Relaxed surfaces of LiFe2Rh2GaO8 (P212121)

Miller indices refer to the conventional cell with roughly a = 8.4 Å, b = 8.4 Å, c = 8.4 Å. A slab's termination, or an adsorbate's site, needn't be the most stable one. Unless it was free, the lattice is the bulk crystal's, which may come from another functional.

A (010) slab (16 Fe, 8 Ga, 8 Li, 64 O and 16 Rh atoms, net moment 4.6 μB), relaxed in r2SCAN+U:
112
Lattice="8.3469 0 0 0 8.3666 0 0 0 31.1335" pbc="T T F"
Fe 1.569 1.376 7.662
O 3.344 0.922 8.124
O 1.204 7.785 8.08
O 7.322 1.115 8.186
O 0.927 3.084 8.234
O 5.189 3.183 8.168
Rh 7.2 3.165 8.196
Li 1.16 5.117 8.209
O 3.082 5.418 8.239
Rh 5.3 1.149 8.255
O 7.416 5.024 8.388
Fe 3.107 7.283 8.429
O 5.142 7.562 8.352
Ga 4.123 4.29 9.215
Ga 8.295 8.342 9.331
O 5.224 1.017 10.207
Fe 1.113 3.136 10.209
O 3.09 3.164 10.332
O 1.008 5.15 10.33
Rh 7.346 5.213 10.328
Rh 5.199 7.366 10.34
O 1.021 1.115 10.406
Li 3.142 1.076 10.351
O 7.412 3.189 10.394
O 5.261 5.311 10.396
O 7.244 7.246 10.356
O 3.159 7.374 10.358
Fe 6.267 2.118 11.407
Fe 2.065 6.271 11.424
Rh 1.024 1.027 12.417
O 3.076 1.092 12.394
O 1.103 3.083 12.356
Rh 3.164 3.129 12.397
O 5.17 3.24 12.425
O 7.279 5.244 12.432
O 5.206 7.244 12.404
Li 7.306 7.302 12.431
O 7.339 1.029 12.494
O 3.212 5.16 12.496
Fe 5.314 5.238 12.508
O 1.012 7.383 12.533
Ga 0.031 4.18 13.485
Ga 4.149 8.352 13.455
Fe 7.223 1.035 14.444
O 3.165 3.2 14.421
O 0.961 0.968 14.476
O 5.246 1.04 14.527
Li 5.222 3.144 14.524
Rh 3.161 5.206 14.547
O 5.19 5.235 14.47
O 7.335 3.064 14.553
O 1.115 5.264 14.558
Rh 1.01 7.3 14.552
O 3.082 7.261 14.59
O 7.352 7.408 14.551
Fe 2.106 2.096 15.535
Fe 6.279 6.271 15.599
O 7.255 1.105 16.544
O 3.179 0.959 16.582
Rh 5.183 1.067 16.582
O 5.288 3.102 16.576
Rh 7.335 3.161 16.587
Li 1.049 5.222 16.61
O 3.161 5.303 16.581
O 1.073 7.327 16.606
O 1.016 3.131 16.664
O 7.339 5.166 16.712
Fe 3.05 7.331 16.69
O 5.135 7.398 16.657
Ga 4.204 4.187 17.649
Ga 8.323 0.015 17.679
O 5.186 0.983 18.601
Fe 1.141 3.129 18.626
O 7.386 3.207 18.638
O 3.166 7.338 18.64
O 1.032 1.123 18.73
Li 3.132 1.065 18.703
O 3.106 3.123 18.702
O 0.997 5.127 18.708
Rh 7.337 5.237 18.736
Rh 5.198 7.339 18.716
O 7.249 7.274 18.739
O 5.276 5.284 18.778
Fe 6.238 2.096 19.71
Fe 2.094 6.249 19.727
O 1.087 3.056 20.738
O 3.238 5.178 20.739
O 5.195 7.251 20.727
Rh 1.026 1.001 20.793
O 7.333 0.992 20.775
O 3.07 1.121 20.777
Rh 3.172 3.154 20.806
O 5.182 3.217 20.804
O 7.263 5.203 20.802
Li 7.315 7.291 20.782
Fe 5.286 5.231 20.924
O 1.051 7.35 20.926
Ga 4.121 0.025 21.803
Ga 8.296 4.076 21.918
Fe 7.281 1.083 22.705
O 3.243 3.342 22.746
O 0.968 0.805 22.781
O 7.256 2.948 22.894
Li 5.334 3.25 22.925
Rh 3.026 5.202 22.937
O 5.1 5.283 22.9
Rh 1.127 7.218 22.878
O 3.148 7.252 22.947
O 1.016 5.184 22.965
O 7.517 7.445 23.01
O 5.377 0.581 23.053
Fe 5.743 6.991 23.471

A (010) slab (16 Fe, 8 Ga, 8 Li, 64 O and 16 Rh atoms, net moment 2 μB), relaxed in r2SCAN+U with the first 54 atoms held:
112
Lattice="8.3469 0 0 0 8.3666 0 0 0 30.125" pbc="T T F"
Fe 2.069 6.267 11.425
Rh 1.012 1.02 12.405
O 3.059 1.079 12.394
O 1.096 3.075 12.358
Rh 3.169 3.116 12.406
O 5.176 3.229 12.415
O 7.282 5.22 12.425
O 5.191 7.247 12.4
Li 7.301 7.32 12.426
O 7.326 1.056 12.478
O 3.219 5.151 12.496
Fe 5.308 5.224 12.526
O 1.006 7.378 12.526
Ga 0.037 4.171 13.495
Ga 4.137 8.354 13.459
Fe 7.212 1.041 14.428
O 3.168 3.194 14.428
O 0.955 0.968 14.458
O 5.238 1.037 14.529
Li 5.22 3.137 14.527
Rh 3.162 5.203 14.549
O 5.195 5.239 14.476
Rh 1.005 7.299 14.547
O 7.344 7.412 14.539
O 7.329 3.064 14.553
O 1.115 5.262 14.56
O 3.078 7.258 14.596
Fe 2.105 2.084 15.529
Fe 6.278 6.283 15.604
O 7.251 1.108 16.538
O 3.171 0.954 16.595
Rh 5.178 1.067 16.586
O 5.288 3.104 16.574
Rh 7.335 3.163 16.585
Li 1.046 5.23 16.606
O 3.156 5.303 16.58
O 1.065 7.33 16.604
O 1.021 3.128 16.658
O 7.341 5.172 16.705
Fe 3.039 7.326 16.706
O 5.128 7.399 16.676
Ga 4.21 4.196 17.639
Ga 8.31 0.013 17.674
O 5.179 0.989 18.608
Fe 1.135 3.143 18.608
O 7.392 3.215 18.637
Li 3.127 1.047 18.707
O 1.018 1.12 18.733
O 3.108 3.147 18.709
O 1.003 5.137 18.718
Rh 7.342 5.251 18.727
O 3.152 7.311 18.655
Rh 5.185 7.346 18.729
O 7.232 7.288 18.74
Fe 1.54 1.348 7.646
Fe 5.572 5.688 7.691
O 3.355 0.886 7.991
O 7.422 1.055 8.047
Rh 5.347 1.179 8.067
Rh 7.274 3.089 8.126
O 5.228 3.271 8.057
O 3.558 5.467 8.088
O 1.206 7.635 8.133
O 0.967 3.106 8.203
Li 0.946 5.34 8.233
O 7.326 5.116 8.279
O 5.237 7.531 8.281
Fe 3.116 7.348 8.44
Ga 4.15 4.166 9.316
Ga 8.28 8.338 9.331
Fe 1.053 3.135 10.196
O 5.222 1.004 10.284
O 3.058 3.125 10.334
O 1.032 5.172 10.263
Rh 7.343 5.219 10.345
O 3.165 7.358 10.342
O 1.01 1.116 10.378
Li 3.219 1.083 10.4
O 7.396 3.201 10.352
O 5.268 5.28 10.441
O 7.239 7.255 10.382
Rh 5.207 7.376 10.354
Fe 6.245 2.098 11.381
O 5.271 5.297 18.777
Fe 6.232 2.106 19.705
Fe 2.071 6.259 19.764
O 1.099 3.066 20.714
O 5.165 3.246 20.734
Li 7.227 7.358 20.745
Rh 1.018 1.03 20.768
O 7.351 1.016 20.765
O 3.054 1.09 20.776
Rh 3.173 3.112 20.79
O 7.316 5.224 20.794
O 5.192 7.244 20.758
O 3.198 5.161 20.876
O 0.959 7.393 20.861
Fe 5.381 5.253 20.992
Ga 8.337 4.098 21.92
Ga 4.159 8.357 21.9
O 0.844 0.939 22.705
Fe 7.16 1.115 22.724
O 3.108 3.287 22.706
O 5.303 1.065 22.817
Li 5.285 3.085 22.841
Rh 3.117 5.17 22.839
O 5.038 5.169 22.831
O 2.96 7.228 22.824
Rh 0.945 7.293 22.789
O 7.278 2.962 22.86
O 1.063 5.285 22.869
O 7.476 7.622 23.092

A (001) slab (16 Fe, 8 Ga, 8 Li, 64 O and 16 Rh atoms), relaxed in r2SCAN+U:
112
Lattice="8.3469 0 0 0 8.3593 0 0 0 31.0891" pbc="T T F"
Fe 6.902 1.656 7.672
O 7.425 3.464 7.795
O 0.52 1.197 8.04
O 7.272 7.191 8.148
O 5.229 0.936 8.233
Li 3.239 1.103 8.23
Rh 1.053 3.169 8.229
Rh 5.185 7.256 8.244
O 2.994 3.036 8.263
O 5.224 5.231 8.29
O 3.25 7.449 8.332
O 0.943 5.089 8.366
Fe 7.177 5.272 8.362
Ga 4.088 4.125 9.25
Ga 8.311 8.263 9.267
O 0.961 3.21 10.188
Fe 3.028 7.39 10.19
O 5.189 7.396 10.199
O 3.149 1.01 10.337
Rh 5.191 1.074 10.28
Rh 1.003 5.234 10.329
O 7.335 5.199 10.295
O 1.066 7.279 10.347
O 7.233 1.063 10.356
O 5.212 3.102 10.377
Li 7.287 3.152 10.425
O 3.064 5.293 10.377
Fe 2.071 2.118 11.356
Fe 6.272 6.307 11.39
O 5.267 1.125 12.34
O 3.188 7.278 12.3
Rh 7.338 1.075 12.389
O 7.285 3.133 12.421
Fe 5.292 3.225 12.406
O 5.187 5.178 12.404
O 1.115 5.269 12.392
Rh 3.16 5.257 12.425
Li 1.087 7.315 12.408
O 0.999 1.072 12.492
O 3.205 3.197 12.474
O 7.337 7.417 12.471
Ga 4.203 8.336 13.429
Ga 0.038 4.209 13.477
O 7.394 0.989 14.43
O 5.174 3.119 14.402
O 3.17 5.135 14.439
Fe 1.136 0.958 14.491
O 3.108 1.055 14.482
Rh 3.166 3.113 14.515
Li 5.214 5.232 14.508
O 5.288 7.285 14.537
Rh 7.335 7.295 14.477
O 1.024 7.369 14.507
O 1.094 3.064 14.562
O 7.319 5.263 14.575
Fe 6.237 2.057 15.54
Fe 2.11 6.237 15.55
O 1.028 1.084 16.515
O 7.253 7.244 16.527
Li 3.133 1.052 16.581
Rh 1.012 3.115 16.612
O 3.059 3.105 16.552
O 7.323 3.19 16.582
Fe 7.211 5.138 16.598
O 5.239 5.234 16.607
Rh 5.181 7.293 16.575
O 5.177 0.956 16.651
O 0.953 5.168 16.66
O 3.173 7.299 16.687
Ga 8.309 0.029 17.612
Ga 4.144 4.156 17.661
O 1.01 3.237 18.618
O 7.348 5.252 18.598
O 5.141 7.377 18.615
O 3.16 0.998 18.685
Rh 5.187 1.077 18.664
O 7.231 1.089 18.697
Li 7.26 3.136 18.681
Rh 1.009 5.255 18.7
O 3.08 5.305 18.749
O 1.062 7.313 18.668
Fe 3.055 7.405 18.683
O 5.159 3.098 18.789
Fe 2.074 2.128 19.699
Fe 6.276 6.298 19.733
O 5.283 1.114 20.712
O 7.281 3.099 20.742
O 1.113 5.243 20.733
Li 1.06 7.331 20.664
O 3.135 7.281 20.712
O 1.012 1.02 20.794
Rh 7.344 1.054 20.76
O 5.198 5.19 20.752
Rh 3.156 5.254 20.809
O 3.158 3.216 20.89
Fe 5.319 3.21 20.899
O 7.386 7.389 20.901
Ga 0.036 4.083 21.822
Ga 4.259 8.305 21.839
O 7.404 0.909 22.724
Fe 1.17 1.092 22.727
O 3.123 1.051 22.799
Rh 3.162 3.076 22.845
O 5.097 3.27 22.757
O 5.353 7.215 22.826
O 1.075 3.011 22.941
O 3.117 5.115 22.857
Li 5.107 5.283 22.859
Rh 7.294 7.348 22.86
O 7.827 5.377 23.049
O 0.922 7.643 23.294
Fe 1.445 5.836 23.418

A (100) slab (16 Fe, 8 Ga, 8 Li, 64 O and 16 Rh atoms), relaxed in r2SCAN+U:
112
Lattice="8.3593 0 0 0 8.3666 0 0 0 30.9975" pbc="T T F"
Fe 5.562 6.858 7.624
O 3.577 7.24 7.972
O 5.084 5.045 8.096
O 7.283 7.413 8.148
O 5.411 1.079 8.222
O 7.316 3.046 8.211
O 1.179 5.285 8.202
Li 0.937 7.259 8.159
O 0.953 0.877 8.269
Fe 7.478 1.082 8.305
Rh 5.291 3.101 8.289
Rh 3.122 5.264 8.274
O 3.284 3.292 8.352
Ga 4.173 0.112 9.232
Ga 0.047 4.201 9.175
O 5.17 3.101 10.241
O 3.164 5.148 10.222
Rh 7.293 7.284 10.219
O 0.961 7.357 10.245
Rh 1.064 0.992 10.261
O 7.384 0.952 10.291
O 3.082 1.094 10.303
O 1.094 3.065 10.332
Fe 3.145 3.088 10.314
Li 5.252 5.182 10.323
O 7.288 5.249 10.308
O 5.242 7.331 10.332
Fe 2.056 6.267 11.307
Fe 6.302 2.082 11.384
O 1.103 1.087 12.342
O 3.126 3.164 12.321
Fe 5.135 7.315 12.283
O 7.252 7.253 12.293
O 5.228 0.952 12.423
Li 3.121 1.053 12.387
Rh 1.071 3.116 12.406
O 7.405 3.194 12.421
O 0.984 5.154 12.443
Rh 7.295 5.199 12.374
O 5.26 5.284 12.381
O 3.184 7.297 12.394
Ga 4.193 4.186 13.442
Ga 0.024 8.351 13.376
O 3.23 0.983 14.43
Rh 5.248 1.06 14.427
O 1.067 3.227 14.415
O 7.364 5.239 14.411
O 1.078 7.239 14.435
Rh 3.109 7.34 14.425
O 5.164 7.39 14.368
O 7.305 1.026 14.48
O 5.258 3.097 14.527
Li 7.309 3.134 14.462
Fe 0.953 5.217 14.542
O 3.061 5.286 14.5
Fe 2.119 2.09 15.485
Fe 6.24 6.274 15.512
Fe 7.406 1.034 16.455
O 5.298 1.103 16.497
O 1.055 5.209 16.517
Li 1.05 7.317 16.535
O 3.101 7.281 16.471
O 0.995 1.056 16.587
O 7.281 3.056 16.563
O 3.195 3.207 16.63
Rh 5.25 3.156 16.573
Rh 3.111 5.243 16.571
O 5.13 5.166 16.568
O 7.292 7.41 16.582
Ga 4.166 0.002 17.556
Ga 8.336 4.168 17.622
Rh 1.065 1.016 18.624
O 7.375 0.971 18.554
O 3.099 1.1 18.617
O 5.176 3.114 18.603
O 3.132 5.135 18.574
Li 5.238 5.237 18.61
Rh 7.288 7.299 18.592
O 0.954 7.377 18.576
O 1.107 3.069 18.704
Fe 3.224 3.132 18.715
O 7.256 5.27 18.655
O 5.234 7.347 18.676
Fe 2.057 6.265 19.614
Fe 6.303 2.084 19.691
Li 3.107 0.999 20.674
O 1.071 1.066 20.69
O 3.118 3.147 20.665
O 0.975 5.135 20.707
Rh 7.296 5.175 20.736
O 5.278 5.277 20.695
O 7.265 7.248 20.666
Fe 5.214 7.271 20.683
O 5.195 0.964 20.776
Rh 1.066 3.1 20.779
O 7.399 3.174 20.752
O 3.189 7.285 20.756
Ga 8.313 0.017 21.822
Ga 4.186 4.295 21.766
O 5.075 7.475 22.646
Rh 5.237 1.081 22.724
O 7.406 5.06 22.729
Fe 0.881 5.265 22.692
Rh 3.068 7.284 22.709
O 7.181 1.102 22.795
Li 7.423 3.075 22.838
O 1.076 3.229 22.849
O 2.948 5.263 22.775
O 1.043 7.229 22.787
O 3.276 0.862 22.901
O 4.782 3.056 23.026
Fe 2.797 2.674 23.373

A (101) slab (16 Fe, 8 Ga, 8 Li, 64 O and 16 Rh atoms, net moment 8 μB), relaxed in r2SCAN+U:
112
Lattice="8.3593 0 0 0 11.8183 0 0 0 26.1636" pbc="T T F"
Li 0.819 2.996 7.18
O 7.34 3.077 7.312
O 7.382 8.962 7.321
O 7.237 0.021 7.375
Rh 0.851 8.47 7.579
O 0.391 6.632 7.749
O 2.749 7.776 7.814
O 0.927 1.646 8.515
O 1.149 4.375 8.539
Rh 7.247 1.499 8.552
Fe 7.374 4.464 8.557
O 5.326 4.598 8.621
Fe 2.039 6.077 8.551
O 0.881 10.25 8.618
Rh 7.158 10.361 8.583
O 5.212 1.51 8.725
Li 7.124 7.432 8.74
O 5.102 10.283 8.716
O 5.332 7.357 8.787
Ga 4.129 8.67 8.753
Fe 1.831 0.052 8.934
Ga 4.503 3.1 9.15
Rh 1.04 2.999 10.016
O 7.347 3.021 9.975
O 7.247 5.849 10.042
Fe 5.073 11.81 9.999
O 7.14 0.029 10.068
Rh 5.206 5.939 10.121
O 7.331 8.948 10.119
O 3.167 0.013 10.232
O 3.041 3.029 10.199
O 3.113 5.953 10.2
O 2.954 8.921 10.269
Fe 0.88 9.003 10.264
O 1.001 7.422 11.439
O 0.997 1.608 11.544
O 5.092 4.354 11.459
Ga 8.277 0.093 11.578
O 5.212 1.386 11.57
Li 3.101 1.504 11.625
Fe 6.295 2.916 11.613
O 1.062 4.378 11.56
Ga 8.282 5.906 11.578
O 5.069 7.332 11.617
Rh 3.046 7.398 11.645
Fe 6.172 8.862 11.603
O 1.016 10.398 11.627
O 5.106 10.469 11.617
Fe 3.15 4.443 11.687
Rh 3.06 10.407 11.656
O 3.198 0.036 13.032
O 3.071 5.9 13.002
Li 5.199 5.935 13.03
O 7.249 0.012 13.113
Rh 5.206 0.066 13.086
Rh 1.027 2.951 13.077
O 3.069 3.005 13.051
O 7.378 2.982 13.132
O 7.214 5.938 13.108
Li 1.02 8.9 13.133
O 3.034 8.898 13.056
O 7.251 8.935 13.162
Li 7.28 1.513 14.538
O 0.926 4.366 14.547
O 5.195 4.437 14.537
Rh 7.239 4.428 14.508
Rh 7.225 7.437 14.519
O 0.89 7.503 14.546
Fe 7.33 10.393 14.476
Fe 2.115 0.102 14.551
O 5.177 1.409 14.62
O 1.033 1.632 14.593
Ga 4.097 2.924 14.586
Fe 1.993 5.974 14.56
Ga 4.103 8.93 14.586
O 5.241 10.457 14.603
O 5.18 7.413 14.725
O 0.912 10.482 14.705
O 7.347 3.005 15.932
Fe 5.06 5.833 15.899
O 7.134 5.915 15.895
O 3.151 5.888 16.045
Rh 1.026 8.897 16.042
O 7.293 8.883 15.964
O 7.22 11.806 15.964
Rh 5.22 0.018 16.148
O 2.96 2.988 16.095
O 3.067 8.987 16.122
Fe 0.893 3.025 16.165
O 3.167 11.814 16.188
Ga 0.323 11.735 17.014
Fe 6.011 2.965 17.23
O 1.032 1.507 17.438
O 0.922 4.552 17.448
Ga 8.309 6.166 17.41
Li 2.944 7.404 17.423
O 1.153 7.478 17.377
O 5.061 4.585 17.545
O 1.146 10.238 17.542
O 5.107 1.371 17.648
Rh 3.067 1.518 17.611
Rh 2.978 4.474 17.581
Fe 6.219 8.758 17.612
Fe 3.194 10.372 17.606
O 5.328 10.46 17.625
O 6.928 7.06 18.349
O 4.571 8.203 18.415
Rh 5.03 6.366 18.585
O 3.057 2.996 18.788
O 3.203 5.873 18.843
O 3.16 11.759 18.851
Li 4.999 0.021 18.983
